Relaxed structures: P63/mmc V2AlC(0001) on R-3c InF3(01-12)

4 cells of V2AlC(0001) on 1 of InF3(01-12), with [1-100] along [2-1-10]; the film is strained by +1.9% and −0.2% in the plane and −0.5% along its normal. The learned potential PET-MAD placed the film on the substrate, for up to three pairs of terminations. DFT then relaxed up to 6 Å on each side of the interface, with the rest of the substrate held and the rest of the film rigid, and the same atoms of each slab alone.

The interface (8 Al, 8 C, 30 F, 10 In and 16 V atoms), relaxed in r2SCAN+rVV10:
72
Lattice="5.0827 0 0 0 5.7461 0 0 0 44.8" pbc="T T F"
F 1.65 5.462 7.159
F 3.549 3.515 8.331
F 4.266 0.676 8.42
In 2.543 5.303 8.883
In 5.052 2.406 9.131
F 1.706 1.412 9.538
F 0.923 4.131 9.61
F 3.249 5.039 10.851
F 4.193 2.148 10.975
F 0.872 0.093 12.209
F 1.653 2.967 12.213
In 0 1.875 12.814
In 2.541 4.748 12.814
F 3.409 0.795 13.414
F 4.215 3.668 13.414
F 0.805 1.563 14.706
F 1.736 4.436 14.706
F 3.409 2.33 15.999
F 4.215 5.204 15.999
In 0 1.25 16.599
In 2.541 4.123 16.599
F 1.673 0.17 17.198
F 0.868 3.043 17.198
F 4.277 0.938 18.491
F 3.347 3.811 18.491
F 1.673 1.705 19.783
F 0.868 4.579 19.783
In 2.537 3.505 20.325
In 0.025 0.614 20.41
F 3.436 5.268 20.905
F 4.034 2.267 21.174
F 0.944 0.534 22.299
F 1.904 3.413 22.31
F 4.69 3.819 23.134
F 3.628 0.548 23.485
In 3.221 2.53 23.595
In 0.463 5.441 24.247
F 1.623 2.106 24.85
F 3.005 4.222 25.212
F 4.316 2.061 25.437
V 1.5 4.92 26.805
V 4.029 0.596 26.917
V 1.519 2.013 26.864
V 3.987 3.546 26.87
C 0.648 0.609 27.907
C 3.165 2.062 27.916
C 0.636 3.48 27.852
C 3.157 4.948 27.964
V 2.312 0.61 29.037
V 4.874 2.062 29.02
V 2.316 3.494 29.026
V 4.879 4.908 29.026
Al 4.005 0.614 31.185
Al 1.464 2.051 31.185
Al 4.005 3.487 31.185
Al 1.464 4.924 31.185
V 2.32 0.615 33.325
V 4.861 2.051 33.325
V 2.32 3.488 33.325
V 4.861 4.924 33.325
C 0.628 0.615 34.447
C 3.17 2.051 34.447
C 0.628 3.488 34.447
C 3.17 4.925 34.447
V 4.021 0.614 35.561
V 1.479 2.051 35.561
V 4.021 3.487 35.561
V 1.479 4.924 35.561
Al 2.34 0.618 37.759
Al 4.882 2.055 37.759
Al 2.34 3.491 37.759
Al 4.882 4.928 37.759

The strained slab of P63/mmc V2AlC(0001) alone (8 Al, 8 C and 16 V atoms), relaxed in r2SCAN+rVV10:
32
Lattice="5.0827 0 0 0 5.7461 0 0 0 24" pbc="T T F"
V 4.11 0.699 6.537
V 1.569 2.135 6.537
V 4.11 3.572 6.537
V 1.569 5.009 6.537
C 0.715 0.699 7.567
C 3.256 2.136 7.567
C 0.715 3.572 7.567
C 3.256 5.009 7.567
V 2.407 0.699 8.71
V 4.949 2.136 8.71
V 2.407 3.573 8.71
V 4.949 5.009 8.71
Al 4.087 0.7 10.872
Al 1.545 2.136 10.872
Al 4.087 3.573 10.872
Al 1.545 5.009 10.872
V 2.401 0.7 13.012
V 4.943 2.136 13.012
V 2.401 3.573 13.012
V 4.943 5.01 13.012
C 0.71 0.7 14.134
C 3.251 2.137 14.134
C 0.71 3.573 14.134
C 3.251 5.01 14.134
V 4.102 0.699 15.247
V 1.561 2.136 15.247
V 4.102 3.573 15.247
V 1.561 5.009 15.247
Al 2.422 0.704 17.446
Al 4.963 2.14 17.446
Al 2.422 3.577 17.446
Al 4.963 5.013 17.446

The interface (8 Al, 8 C, 30 F, 10 In and 16 V atoms), relaxed in r2SCAN+rVV10:
72
Lattice="5.0827 0 0 0 5.7461 0 0 0 44.8" pbc="T T F"
F 1.65 5.462 7.197
F 3.549 3.515 8.368
F 4.266 0.676 8.458
In 2.543 5.303 8.921
In 5.052 2.406 9.169
F 1.706 1.412 9.576
F 0.923 4.131 9.648
F 3.249 5.039 10.888
F 4.193 2.148 11.012
F 0.872 0.093 12.247
F 1.653 2.967 12.251
In 0 1.875 12.852
In 2.541 4.748 12.852
F 3.409 0.795 13.451
F 4.215 3.668 13.451
F 0.805 1.563 14.744
F 1.736 4.436 14.744
F 3.409 2.33 16.036
F 4.215 5.204 16.036
In 0 1.25 16.636
In 2.541 4.123 16.636
F 1.673 0.17 17.236
F 0.868 3.043 17.236
F 4.277 0.938 18.529
F 3.347 3.811 18.529
F 1.673 1.705 19.821
F 0.868 4.579 19.821
In 0.02 0.611 20.445
In 2.529 3.499 20.363
F 3.394 5.294 20.886
F 4.104 2.331 21.152
F 1.014 0.513 22.332
F 1.864 3.291 22.372
F 4.597 4.026 22.99
F 3.672 0.688 23.248
In 3.311 2.616 23.63
In 0.328 5.545 24.219
F 2.579 4.077 25.092
F 2.331 1.478 25.199
F 4.914 2.564 25.154
Al 5.019 2.654 26.947
Al 2.513 4.122 26.914
Al 5.073 5.533 26.931
Al 2.48 1.252 26.964
V 0.817 1.228 28.932
V 3.36 2.675 28.921
V 0.827 4.104 28.922
V 3.371 5.544 28.92
C 4.209 1.234 30.056
C 1.67 2.669 30.054
C 4.213 4.107 30.054
C 1.673 5.54 30.053
V 2.52 1.232 31.167
V 5.061 2.67 31.169
V 2.52 4.106 31.167
V 5.061 5.542 31.169
Al 0.842 1.232 33.299
Al 3.383 2.668 33.299
Al 0.842 4.105 33.299
Al 3.383 5.542 33.299
V 2.526 1.234 35.445
V 5.068 2.671 35.445
V 2.526 4.107 35.445
V 5.068 5.544 35.445
C 4.216 1.234 36.567
C 1.675 2.67 36.567
C 4.216 4.107 36.567
C 1.675 5.543 36.567
V 0.823 1.231 37.617
V 3.364 2.668 37.617
V 0.823 4.104 37.617
V 3.364 5.541 37.617

The strained slab of P63/mmc V2AlC(0001) alone (8 Al, 8 C and 16 V atoms), relaxed in r2SCAN+rVV10:
32
Lattice="5.0827 0 0 0 5.7461 0 0 0 24" pbc="T T F"
Al 2.481 1.226 6.631
Al 5.022 2.663 6.631
Al 2.481 4.099 6.631
Al 5.022 5.536 6.631
V 0.791 1.226 8.759
V 3.332 2.663 8.759
V 0.791 4.099 8.759
V 3.332 5.535 8.759
C 4.186 1.226 9.879
C 1.645 2.662 9.879
C 4.186 4.099 9.879
C 1.645 5.535 9.879
V 2.497 1.226 10.994
V 5.039 2.662 10.994
V 2.497 4.099 10.994
V 5.039 5.535 10.994
Al 0.817 1.225 13.127
Al 3.358 2.662 13.127
Al 0.817 4.098 13.127
Al 3.358 5.535 13.127
V 2.502 1.227 15.274
V 5.043 2.664 15.274
V 2.502 4.1 15.274
V 5.043 5.537 15.274
C 4.191 1.227 16.395
C 1.65 2.663 16.395
C 4.191 4.1 16.395
C 1.65 5.537 16.395
V 0.798 1.225 17.445
V 3.339 2.661 17.445
V 0.798 4.098 17.445
V 3.339 5.534 17.445
